Relaxed structures: amorphous SiO2/HfO2 with an oxide layer of 75% Ge and 25% Ag

Each slab has the added oxide between SiO2 below and HfO2 above. Learned potentials melted, quenched and relaxed it. DFT then relaxed only its middle, for up to 12 steps.

A slab (Ag2Ge6Hf24O109Si24), relaxed in r2SCAN:
165
Lattice="10.5 0 0 0 10.5 0 0 0 29" pbc="T T F"
O 5.556 5.339 5.295
O 2.915 6.08 5.322
O 3.831 10.454 5.334
O 4.749 7.971 5.415
O 6.627 9.704 5.438
O 1.243 9.675 5.569
O 7.293 3.114 5.847
Si 4.431 6.442 5.8
O 9.223 9.119 5.837
Si 5.069 9.499 5.874
O 1.045 4.351 5.955
O 0.517 7.113 5.954
Si 2.395 0.167 6.132
O 1.891 1.73 6.187
Si 1.555 5.878 6.211
O 9.864 2.401 6.258
Si 6.113 4.17 6.293
Si 0.204 8.68 6.345
Si 7.862 9.688 6.515
Si 0.844 2.901 6.692
Si 8.362 2.306 6.824
O 4.822 3.277 6.766
O 8.015 0.734 7.003
O 4.457 6.346 7.414
O 5.171 9.845 7.473
O 6.718 4.893 7.632
O 2.683 10.059 7.619
O 7.599 8.615 7.73
O 1.917 5.953 7.792
O 0.293 8.938 7.952
Si 4.509 2.993 8.345
O 8.348 3.036 8.295
O 0.941 3.118 8.305
O 3.85 1.557 8.544
Si 3.371 5.82 8.477
Si 4.021 10.445 8.455
Si 7.117 3.914 8.876
O 3.652 4.265 8.895
O 5.896 2.896 9.173
Si 7.629 8.614 9.374
Si 0.2 8.956 9.577
O 3.31 6.835 9.707
Si 0.625 3.735 9.814
O 6.808 7.319 9.901
O 9.159 8.612 9.897
O 4.109 9.644 9.868
O 7.331 4.781 10.194
O 1.414 5.123 10.214
O 7.019 9.885 10.214
O 0.683 10.396 10.216
O 9.661 3.98 10.3
O 1.012 7.811 10.382
Si 1.984 6.558 10.612
O 1.27 2.543 10.687
Si 6.655 6.039 10.874
Si 1.411 1.041 11.121
O 3.026 0.939 11.229
O 5.113 5.615 11.204
Ag 8.738 2.475 11.31
Si 3.909 10.125 11.411
Si 6.889 10.222 11.809
O 2.642 6.468 12.104
O 5.31 10.482 12.095
O 7.766 0.946 12.321
O 7.323 6.385 12.335
Si 4.216 6.241 12.404
O 3.022 9.166 12.424
O 1.002 0.975 12.712
O 5.031 7.608 12.781
O 7.283 8.971 12.816
Si 6.6 7.568 13.185
O 2.868 2.947 13.286
O 4.27 5.309 13.724
Si 1.998 1.673 13.79
Ge 2.74 9.339 14.135
Ag 7.849 1.262 14.38
Ge 2.984 4.328 14.35
O 2.986 0.562 14.505
O 0.992 9.251 14.508
O 1.489 5.2 14.623
O 6.592 7.204 14.774
O 1.055 2.381 14.901
O 3.526 8.366 15.371
O 7.303 4.387 15.636
Ge 7.412 6.12 15.809
O 3.607 3.87 15.909
O 9.033 6.814 15.905
Hf 0.325 5.728 16.088
O 9.83 3.742 16.206
Ge 0.674 9.306 16.231
O 10.28 0.433 16.289
O 1.201 7.551 16.448
O 7.854 1.648 16.514
Ge 0.394 2.158 16.46
Ge 8.143 3.361 16.83
Hf 3.189 7.754 17.259
O 2.013 9.712 17.418
O 1.9 2.186 17.538
O 1.745 5.248 17.461
O 6.988 6.376 17.521
O 10.041 9.053 17.744
Hf 3.443 4.115 17.812
O 4.293 6.031 17.815
O 7.518 9.22 17.817
O 4.498 9.326 17.916
Hf 8.776 0.364 17.972
O 9.895 2.187 18.038
O 4.549 2.27 17.958
O 9.87 5.853 18.054
Hf 3.422 0.59 18.202
Hf 8.677 7.482 18.243
O 7.316 3.584 18.381
O 2.024 7.564 19.058
O 7.229 0.735 19.258
Hf 6.019 2.357 19.348
Hf 5.823 6.06 19.265
Hf 6.078 9.311 19.31
Hf 0.863 5.686 19.353
Hf 0.912 9.249 19.413
Hf 0.845 2.414 19.455
O 2.187 3.959 19.517
O 2.069 0.549 19.645
O 9.969 0.345 19.748
O 4.982 4.187 19.732
O 7.285 7.521 19.695
O 4.778 0.544 19.822
O 10.175 4.043 19.931
O 4.797 7.639 19.863
O 10.051 7.637 19.877
O 0.723 2.318 21.49
O 5.973 2.318 21.488
O 0.725 5.818 21.492
O 5.975 5.819 21.489
O 0.728 9.313 21.494
O 5.975 9.316 21.49
O 3.447 2.326 21.683
O 8.696 2.317 21.682
O 3.446 5.829 21.686
O 8.697 5.821 21.686
O 3.447 9.323 21.685
O 8.699 9.317 21.685
Hf 4.562 0.574 21.971
Hf 9.813 0.568 21.972
Hf 4.562 4.077 21.971
Hf 9.812 4.069 21.972
Hf 4.564 7.575 21.974
Hf 9.816 7.569 21.977
Hf 1.976 2.324 23.074
Hf 7.224 2.317 23.072
Hf 1.976 5.825 23.078
Hf 7.227 5.819 23.075
Hf 1.979 9.322 23.078
Hf 7.228 9.317 23.075
O 0.681 0.574 23.447
O 5.929 0.572 23.446
O 0.68 4.074 23.448
O 5.93 4.072 23.446
O 5.935 7.57 23.448
O 3.123 0.576 23.496
O 8.372 0.568 23.497
O 3.123 4.076 23.498
O 8.372 4.066 23.495
O 0.685 7.569 23.453
O 3.128 7.576 23.505
O 8.377 7.57 23.503

A slab (Ag2Ge6Hf24O109Si24), relaxed in r2SCAN:
165
Lattice="10.5 0 0 0 10.5 0 0 0 29" pbc="T T F"
O 7.792 6.409 5.356
O 9.318 0.576 5.469
O 4.4 3.028 5.546
O 6.5 4.325 5.509
O 5.131 6.697 5.464
O 0.735 9.336 5.493
O 9.634 3.344 5.639
O 1.735 3.892 5.731
O 7.236 1.981 5.794
O 10.344 5.91 5.847
O 2.828 7.731 5.753
Si 6.416 5.857 5.93
Si 8.843 1.992 6.129
Si 5.953 2.95 6.111
O 9.013 8.357 6.109
Si 0.259 4.372 6.25
Si 9.833 9.723 6.205
Si 9.035 6.769 6.311
Si 2.049 9.017 6.351
Si 3.193 3.701 6.459
O 2.794 10.474 6.458
Si 3.943 6.858 6.566
O 3.531 5.275 6.94
O 3.059 2.506 7.581
O 6.294 5.914 7.56
O 9.304 1.963 7.698
O 5.747 2.725 7.699
Si 2.815 0.906 7.811
O 4.352 7.884 7.803
O 1.593 8.544 7.833
O 9.842 10.011 7.806
O 0.318 4.396 7.877
O 8.743 6.346 7.884
Si 10.226 0.905 8.532
O 1.346 0.961 8.502
O 3.918 0.04 8.696
Si 7.461 5.685 8.662
O 7.516 4.09 8.979
O 1.91 6.223 8.961
Si 4.248 8.966 9.045
Si 6.109 3.215 9.196
Si 1.153 4.824 9.191
Si 1.717 7.79 9.23
O 2.311 3.736 9.465
O 5.633 9.027 9.867
O 4.862 3.986 9.969
O 7.284 6.525 10.012
O 0.329 8.004 9.987
O 3.033 8.399 9.974
O 9.863 0.979 10.129
O 6.402 1.892 10.086
O 0.241 4.928 10.526
O 8.048 9.796 10.737
Ge 3.317 3.339 10.816
Si 6.538 9.422 11.135
Si 9.294 0.127 11.397
Si 5.84 1.769 11.615
Si 7.679 6.716 11.558
Si 0.032 8.009 11.565
O 4.213 2.096 11.671
O 9.18 7.178 11.84
O 1.858 3.368 11.926
Si 0.347 4.106 11.936
O 5.936 0.172 11.985
O 9.324 3.47 12.03
O 6.697 8.002 12.012
O 10.374 9.562 11.965
O 1.308 7.35 12.291
O 7.393 5.354 12.357
O 6.699 2.842 12.473
O 8.842 0.931 12.728
Si 7.939 3.864 12.845
O 0.386 4.931 13.308
Ag 5.652 7.347 13.754
O 3.181 8.659 13.801
Ge 1.761 7.585 13.959
O 8.168 3.936 14.426
Ge 8.676 0.801 14.49
O 2.202 6.042 14.688
O 1.757 0.484 14.782
O 4.52 0.625 14.775
O 7.03 1.245 14.756
Si 1.035 4.875 14.796
O 0.453 8.196 14.852
Ge 3.175 10.052 14.879
Ag 3.885 4.279 15.131
O 1.716 3.45 15.185
O 8.803 9.756 15.191
O 9.711 1.937 15.357
O 4.806 6.401 15.385
Ge 5.682 1.488 15.783
O 10.369 5.259 15.832
O 5.594 3.235 15.965
Hf 1.101 1.708 16.238
Hf 8.972 3.91 16.248
O 3.236 9.012 16.405
Ge 4.496 7.604 16.53
Hf 9.909 8.725 16.467
O 5.851 8.676 16.724
O 7.675 5.133 17.242
O 0.438 10.373 17.262
O 0.207 3.132 17.442
O 8.529 7.678 17.426
O 5.5 1.075 17.479
O 2.595 1.188 17.577
O 7.862 2.621 17.576
O 1 7.919 17.577
Hf 6.228 3.844 17.844
O 3.964 6.964 18.052
Hf 2.182 9.555 18.136
O 4.212 3.836 18.376
Hf 5.933 9.535 18.464
O 7.708 10.325 18.738
Hf 3.949 1.777 19.032
Hf 7.942 6.628 18.982
O 4.059 10.184 19.044
O 9.814 5.367 19.081
Hf 0.616 3.769 19.244
O 6.118 5.369 19.247
Hf 7.893 1.625 19.312
Hf 0.676 6.944 19.291
O 2.025 5.342 19.354
Hf 4.094 5.6 19.438
O 6.05 2.486 19.644
O 6.299 7.994 19.639
O 9.531 2.644 19.837
O 2.33 2.671 19.803
O 9.45 7.838 19.828
O 2.185 8.314 19.768
O 0.709 1.407 21.419
O 4.206 1.409 21.419
O 7.707 1.409 21.42
O 0.709 6.659 21.41
O 4.209 6.66 21.41
O 7.71 6.66 21.412
O 0.709 3.934 21.608
O 4.206 3.934 21.606
O 7.707 3.936 21.608
O 0.708 9.186 21.608
O 4.214 9.187 21.607
O 7.712 9.189 21.605
Hf 2.457 2.817 21.901
Hf 5.956 2.82 21.898
Hf 9.457 2.819 21.899
Hf 2.461 8.071 21.891
Hf 5.962 8.071 21.892
Hf 9.459 8.071 21.894
Hf 0.709 0.154 23.002
Hf 4.211 0.155 23.001
Hf 7.71 0.155 23.002
Hf 0.71 5.407 22.996
Hf 4.208 5.407 22.994
Hf 7.709 5.408 22.996
O 2.456 1.448 23.377
O 9.461 1.45 23.374
O 5.954 1.452 23.374
O 2.459 4.258 23.425
O 5.956 4.262 23.42
O 9.458 4.26 23.423
O 2.457 6.7 23.363
O 5.959 6.703 23.366
O 9.461 6.701 23.368
O 2.462 9.505 23.421
O 5.964 9.508 23.423
O 9.457 9.506 23.426

A slab (Ag2Ge6Hf24O109Si24), relaxed in r2SCAN:
165
Lattice="10.5 0 0 0 10.5 0 0 0 29" pbc="T T F"
O 3.676 7.601 5.271
O 3.082 10.198 5.405
O 5.307 5.463 5.486
O 2.122 2.226 5.568
O 2.661 4.949 5.561
O 0.123 4.007 5.763
O 5.762 9.239 5.778
Si 3.829 6.07 5.868
O 0.396 0.261 5.996
O 7.866 4.524 6.02
O 7.292 7.121 6.011
Si 4.127 9.036 5.95
Si 1.979 0.696 6.144
O 8.884 2.026 6.121
Si 1.704 3.715 6.124
O 8.358 9.813 6.075
Si 9.169 3.607 6.445
Si 6.698 5.622 6.367
Si 7.172 8.71 6.444
Si 9.377 0.523 6.573
O 3.804 6.419 7.451
O 4.008 9.13 7.567
O 2.336 0.606 7.738
O 1.901 3.538 7.727
O 6.119 5.39 7.919
O 9.402 3.874 8.03
O 7.287 8.563 8.078
O 9.405 0.626 8.2
O 8.967 6.445 8.314
Si 4.685 5.792 8.642
Si 3.455 10.267 8.562
Si 9.754 5.168 8.935
O 0.86 5.498 8.987
Si 8.414 7.812 8.988
O 4.608 0.813 9.085
O 9.83 8.728 9.06
Si 2.211 3.895 9.292
Si 10.081 10.252 9.312
O 3.566 4.873 9.355
Ag 1.893 7.332 9.501
O 4.964 6.957 9.737
O 2.82 9.477 9.838
O 3.094 2.601 9.855
O 8.995 4.88 10.323
O 0.42 0.369 10.428
Si 4.351 1.791 10.354
O 1.015 3.573 10.386
O 7.978 7.843 10.556
O 5.696 2.545 10.784
Si 4.765 7.167 11.344
Si 3.323 9.796 11.427
O 3.892 0.779 11.542
O 4.471 8.723 11.685
Si 8.817 4.676 11.916
O 3.481 6.37 11.91
Si 1.031 3.365 11.995
O 6.139 6.73 12.021
Si 0.741 0.284 12.117
Si 7.626 7.351 12.132
O 7.506 3.796 12.221
O 1.935 9.691 12.225
Si 6.012 3.176 12.277
O 1.136 1.801 12.407
O 4.94 4.367 12.421
O 10.126 3.96 12.518
O 8.667 6.181 12.507
O 2.316 4.112 12.588
O 9.839 10.251 12.644
Si 3.577 5.057 12.894
O 7.552 8.411 13.324
O 5.761 2.127 13.43
O 8.652 1.662 13.971
Ge 9.658 0.261 14.37
O 3.66 5.491 14.438
O 0.867 0.063 14.694
O 3.537 0.553 14.784
O 1.011 4.914 14.931
Si 7.358 8.92 14.901
O 6.312 10.139 14.91
O 8.678 4.655 15.049
Hf 5.31 1.259 15.174
Ge 8.507 2.878 15.253
O 8.823 9.552 15.253
Ge 2.601 4.759 15.677
Ge 2.305 10.25 15.704
Ge 10.113 5.434 15.841
O 6.851 2.698 15.887
O 3.236 3.156 15.892
O 10.024 2.423 15.975
Ag 6.472 5.415 15.999
O 6.891 7.771 15.964
O 2.864 8.632 15.998
O 9.934 7.125 16.111
O 2.602 5.774 17.123
O 2.074 0.599 17.248
O 5.061 1.283 17.326
O 10.327 4.919 17.512
O 5.115 9.09 17.635
O 8.321 1.379 17.8
O 4.949 3.808 17.837
O 8.243 3.825 17.805
Hf 3.346 7.79 17.796
O 8.264 9.131 17.77
Hf 3.295 2.475 17.89
Ge 6.66 8.056 17.87
Hf 10.028 2.651 17.951
O 1.488 3.241 18.009
O 5.322 6.701 18.041
Hf 9.89 7.818 18.04
O 1.319 8.523 18.039
Hf 6.653 2.596 18.097
O 7.92 6.778 18.377
O 10.402 1.024 19.128
Hf 1.448 5.072 19.086
Hf 8.432 -0.001 19.238
Hf 1.504 10.254 19.153
Hf 4.951 10.422 19.189
Hf 8.622 5.15 19.265
Hf 4.752 5.183 19.288
O 3.249 1.071 19.398
O 3.041 6.376 19.404
O 10.344 6.423 19.433
O 6.565 1.153 19.55
O 3.31 9.039 19.555
O 6.638 8.998 19.642
O 3.206 3.833 19.665
O 6.673 4.129 19.701
O 10.058 9.151 19.698
O 10.156 3.81 19.75
O 1.434 4.988 21.343
O 4.936 4.99 21.345
O 8.425 4.989 21.347
O 1.432 10.236 21.339
O 4.932 10.239 21.334
O 8.423 10.238 21.336
O 1.436 2.459 21.532
O 4.933 2.462 21.538
O 8.431 2.462 21.535
O 1.435 7.709 21.535
O 4.938 7.708 21.538
O 8.434 7.708 21.535
Hf 3.185 3.575 21.826
Hf 6.682 3.578 21.829
Hf 10.184 3.575 21.824
Hf 3.187 8.822 21.819
Hf 6.684 8.824 21.819
Hf 10.183 8.823 21.82
Hf 1.434 0.986 22.922
Hf 4.932 0.984 22.922
Hf 8.43 0.988 22.921
Hf 1.435 6.238 22.927
Hf 4.936 6.237 22.932
Hf 8.433 6.239 22.931
O 10.185 2.132 23.344
O 3.184 4.941 23.301
O 6.681 4.942 23.309
O 10.185 4.941 23.299
O 3.185 7.383 23.349
O 10.185 7.384 23.349
O 3.186 10.189 23.292
O 6.679 10.191 23.293
O 10.176 10.191 23.292
O 3.181 2.131 23.351
O 6.682 2.133 23.351
O 6.687 7.386 23.354

A slab (Ag2Ge6Hf24O109Si24), relaxed in r2SCAN:
165
Lattice="10.5 0 0 0 10.5 0 0 0 29" pbc="T T F"
O 2.317 4.683 5.35
O 4.77 3.497 5.544
O 10.159 4.002 5.513
O 4.715 6.122 5.621
O 7.372 3.883 5.902
Si 3.841 4.795 5.943
O 1.594 2.268 6.124
Si 1.159 3.825 6.139
O 6.919 7.622 6.155
O 6.469 1.469 6.376
Si 6.066 3.047 6.427
O 2.811 0.039 6.496
Si 8.874 3.632 6.464
O 8.157 9.908 6.497
Si 5.41 7.195 6.631
O 4.389 8.449 6.699
O 8.982 2.022 6.758
O 9.612 7.793 6.911
Si 8.081 8.376 7.038
Si 7.846 0.887 7.053
Si 2.26 1.358 7.273
Si 3.17 9.232 7.39
O 3.602 4.779 7.542
O 1.856 8.238 7.556
O 1.033 4.197 7.726
O 8.996 4.578 7.787
O 5.712 3.369 7.999
Si 0.318 7.854 8.032
O 3.384 2.216 8.085
O 5.585 6.609 8.146
O 1.217 0.791 8.376
Si 4.162 3.597 8.484
O 7.768 0.681 8.639
Si 10.361 4.846 8.64
O 7.567 8.204 8.598
O 0.245 6.421 8.805
O 3.718 9.927 8.766
O 10.392 9.069 9.008
Si 6.295 7.447 9.34
O 5.597 0.95 9.877
Si 1.131 1.272 9.955
O 4.454 4.096 10.01
Si 4.728 10.09 9.995
Si 7.196 1.088 10.08
O 10.013 4.233 10.08
O 5.541 8.687 10.05
O 10.068 1.633 10.364
O 2.077 2.452 10.408
O 7.731 2.581 10.506
O 6.238 6.25 10.48
Si 0.395 9.106 10.569
Si 9.293 2.972 10.803
O 1.355 10.369 10.756
Si 4.924 5.347 10.922
O 3.567 6.252 10.911
O 1.275 7.778 10.88
O 7.536 10.498 11.24
O 3.982 10.3 11.395
O 9.712 9.149 11.645
Ge 2.439 7.062 11.906
Ag 1.984 2.734 12.443
O 9.426 3.406 12.368
Si 8.415 9.762 12.371
O 5.226 4.88 12.455
O 3.379 8.197 12.832
Si 3.488 9.809 12.814
O 1.668 6.134 13.191
O 7.804 8.526 13.221
O 2.215 0.106 13.413
O 8.718 0.427 13.487
Si 8.878 4.19 13.652
O 7.267 3.908 13.789
O 9.171 5.749 13.819
Si 5.973 4.914 13.886
O 4.544 10.171 14.04
O 6.51 6.367 14.367
O 1.963 2.608 14.616
Ag 5.251 8.143 14.607
Hf 8.299 7.33 14.742
Ge 1.287 6.807 14.767
O 9.819 3.447 14.902
Hf 3.22 0.924 14.96
O 4.794 4.592 15.003
O 10.347 7.815 15.045
Ge 8.776 0.189 15.2
O 2.367 8.004 15.48
O 10.428 0.031 15.666
O 4.795 1.929 15.661
Ge 1.125 3.67 15.713
O 1.253 5.375 15.802
O 7.928 9.29 15.875
O 8.072 1.584 15.998
Ge 4.458 3.476 16.281
O 7.863 4.479 16.309
Ge 8.837 3.06 16.44
Hf 1.035 9.127 16.514
O 2.537 0.192 16.666
O 7.917 7.021 16.834
O 2.72 3.31 16.946
O 0.127 3.073 17.226
O 5.58 9.991 17.649
O 5.378 3.954 17.714
O 0.604 7.572 17.674
Hf 7.181 8.743 17.798
Hf 7.192 5.426 17.91
Hf 1.963 1.645 18.095
O 5.811 7.031 18.061
O 0.597 0.094 18.25
O 8.219 2.999 18.279
O 8.088 0.181 18.43
O 8.949 5.381 18.959
Si 7.837 1.626 19.083
O 3.756 1.707 19.061
O 8.812 8.415 19.095
Hf 10.323 6.991 19.296
O 3.614 8.742 19.293
Hf 4.795 10.309 19.335
O 3.651 5.345 19.467
Hf 10.018 3.632 19.578
Hf 4.632 3.724 19.605
Hf 4.622 7.103 19.64
Hf 9.796 10.138 19.652
O 6.386 1.748 19.813
O 1.128 2.279 19.765
O 6.224 5.083 19.878
O 0.769 5.194 19.905
O 6.174 8.813 19.916
O 9.183 1.69 20.047
O 0.675 8.712 20.049
O 2.739 0.011 21.495
O 7.99 0.004 21.503
O 2.737 3.513 21.499
O 7.988 3.51 21.503
O 2.733 7.02 21.497
O 7.985 7.009 21.501
O 0.213 0.012 21.69
O 5.465 0.011 21.696
O 0.212 3.513 21.691
O 5.464 3.511 21.697
O 0.208 7.013 21.691
O 5.46 7.011 21.694
Hf 1.33 1.762 21.98
Hf 6.58 1.76 21.989
Hf 1.326 5.264 21.982
Hf 6.576 5.263 21.987
Hf 1.329 8.763 21.979
Hf 6.578 8.761 21.986
Hf 3.992 0.009 23.081
Hf 9.247 0.008 23.082
Hf 3.992 3.51 23.083
Hf 9.244 3.51 23.084
Hf 3.989 7.012 23.082
Hf 9.242 7.011 23.083
O 2.701 1.763 23.452
O 5.141 1.76 23.509
O 7.953 1.763 23.458
O 10.393 1.76 23.504
O 2.697 5.266 23.453
O 5.138 5.261 23.509
O 7.951 5.263 23.457
O 10.391 5.262 23.506
O 2.7 8.767 23.453
O 5.14 8.759 23.509
O 7.951 8.76 23.459
O 10.393 8.761 23.506

A slab (Ag2Ge6Hf24O109Si24), relaxed in r2SCAN:
165
Lattice="10.5 0 0 0 10.5 0 0 0 29" pbc="T T F"
O 1.498 8.148 5.182
O 4.139 8.991 5.312
O 9.318 9.075 5.284
O 3.448 6.298 5.602
O 6.758 9.815 5.551
Si 2.994 7.885 5.785
Si 0.307 8.926 5.973
O 0.81 10.486 6.077
Si 5.265 9.789 6.238
Si 8.231 9.89 6.21
O 5.073 0.924 6.412
O 8.931 0.849 6.602
O 4.364 3.748 6.643
O 0.397 2.699 6.854
Si 3.603 5.219 6.863
Si 0.012 1.104 6.965
Si 4.455 2.186 7.249
O 2.082 4.79 7.293
O 2.952 1.601 7.448
O 2.825 8.132 7.393
O 10.45 8.149 7.392
O 5.263 8.869 7.615
O 8.076 9.159 7.643
Si 1.056 3.74 7.963
O 4.382 6.175 7.971
O 8.307 6.559 8.063
Si 9.045 8.014 8.221
Si 4.171 7.804 8.251
O 0.596 0.721 8.463
O 5.297 2.321 8.648
Si 2.056 1.378 8.781
O 6.665 4.502 8.764
O 10.365 4.466 8.77
O 1.787 2.931 9.184
Si 7.47 5.818 9.201
Si 5.814 3.45 9.674
O 3.915 8.126 9.819
O 9.19 8.242 9.823
O 2.753 0.517 9.919
O 6.46 6.826 9.947
Si 10.312 5.106 10.233
O 4.452 3.922 10.428
O 8.652 5.529 10.378
O 0.335 6.613 10.392
O 6.839 3.138 10.897
Si 9.371 7.202 11.138
Si 3.932 8.293 11.43
Si 2.739 0.584 11.534
O 0.279 4.296 11.551
Si 6.588 7.023 11.58
Si 3.934 3.493 11.929
O 7.972 7.763 11.859
O 3.735 9.851 11.934
O 3.238 2.041 11.961
O 5.391 7.98 12.043
O 2.867 7.324 12.149
O 1.313 0.287 12.176
O 6.432 5.533 12.173
Si 6.629 3.93 12.339
O 2.999 4.698 12.38
O 9.767 6.429 12.594
O 9.555 1.501 12.8
O 5.224 3.35 12.9
Si 0.162 5.147 12.991
Si 2.906 6.089 13.221
Si 0.183 0.446 13.317
O 7.848 3.689 13.289
O 10.078 9.447 13.513
O 1.39 5.884 13.843
Ag 5.203 10.239 13.805
Ge 9.124 2.739 13.961
O 10.346 3.991 14.072
O 4.049 6.257 14.297
O 7.41 10.21 14.39
O 0.658 1.111 14.707
Ge 8.778 9.181 14.658
O 8.325 7.562 14.903
O 3.057 2.21 15.168
O 8.628 2.193 15.497
O 5.592 1.028 15.73
O 5.273 3.885 15.926
O 2.029 7.595 15.917
Ge 1.816 1.282 16.018
Ge 4.534 2.354 16.1
O 9.394 5.636 16.059
O 6.516 6.193 16.08
Hf 4.566 5.76 16.157
Si 8.069 6.587 16.198
Hf 7.503 0.712 16.274
Hf 0.924 6.037 16.269
O 9.226 9.843 16.263
O 2.552 10.27 16.331
O 2.601 4.853 16.418
O 1.211 2.182 17.439
Ag 9.356 3.597 17.374
Hf 2.38 8.7 17.544
O 4.056 7.253 17.589
O 8.244 7.283 17.689
O 3.97 2.264 17.796
O 0.446 7.561 17.779
O 7.267 9.706 17.831
O 7.486 1.864 17.864
O 0.783 5.067 18.141
Hf 2.446 3.884 18.3
O 7.444 4.736 18.344
O 4.426 4.83 18.311
Hf 9.445 9.051 18.266
O 0.727 10.034 18.292
O 4.294 9.908 18.363
Ge 5.888 9.353 18.83
Ge 5.948 4.103 18.932
Hf 0.775 1.177 19.517
O 2.396 7.74 19.524
Hf 4.073 1.167 19.602
O 9.717 2.501 19.617
Hf 7.848 6.402 19.59
Hf 0.628 6.513 19.623
Hf 4.085 6.629 19.558
O 5.974 7.769 19.552
Hf 7.971 1.653 19.733
O 2.403 2.491 19.759
O 5.865 2.619 19.811
O 9.235 0.008 19.877
O 9.422 7.803 19.86
O 2.501 5.236 20.019
O 6.02 0.096 20.109
O 9.451 5.317 20.149
O 2.479 0.059 20.162
O 5.929 5.385 20.2
O 0.705 1.206 21.764
O 4.19 1.198 21.759
O 7.71 1.2 21.764
O 0.707 6.455 21.759
O 4.207 6.451 21.762
O 7.688 6.454 21.764
O 4.199 3.922 21.945
O 0.701 3.932 21.962
O 7.695 3.928 21.951
O 0.705 9.178 21.951
O 4.203 9.174 21.953
O 7.707 9.178 21.961
Hf 2.453 5.045 22.243
Hf 5.945 5.047 22.247
Hf 9.448 5.043 22.244
Hf 2.454 10.296 22.245
Hf 5.953 10.289 22.243
Hf 9.457 10.297 22.25
Hf 0.701 2.459 23.348
Hf 4.197 2.458 23.34
Hf 7.698 2.461 23.342
Hf 0.705 7.711 23.342
Hf 4.202 7.707 23.346
Hf 7.702 7.707 23.348
O 2.449 1.167 23.72
O 5.948 1.167 23.706
O 9.455 1.169 23.722
O 2.455 6.418 23.714
O 5.948 6.415 23.725
O 9.45 6.418 23.71
O 2.455 3.61 23.771
O 5.945 3.608 23.771
O 9.444 3.608 23.77
O 2.452 8.86 23.772
O 5.952 8.857 23.773
O 9.457 8.857 23.774
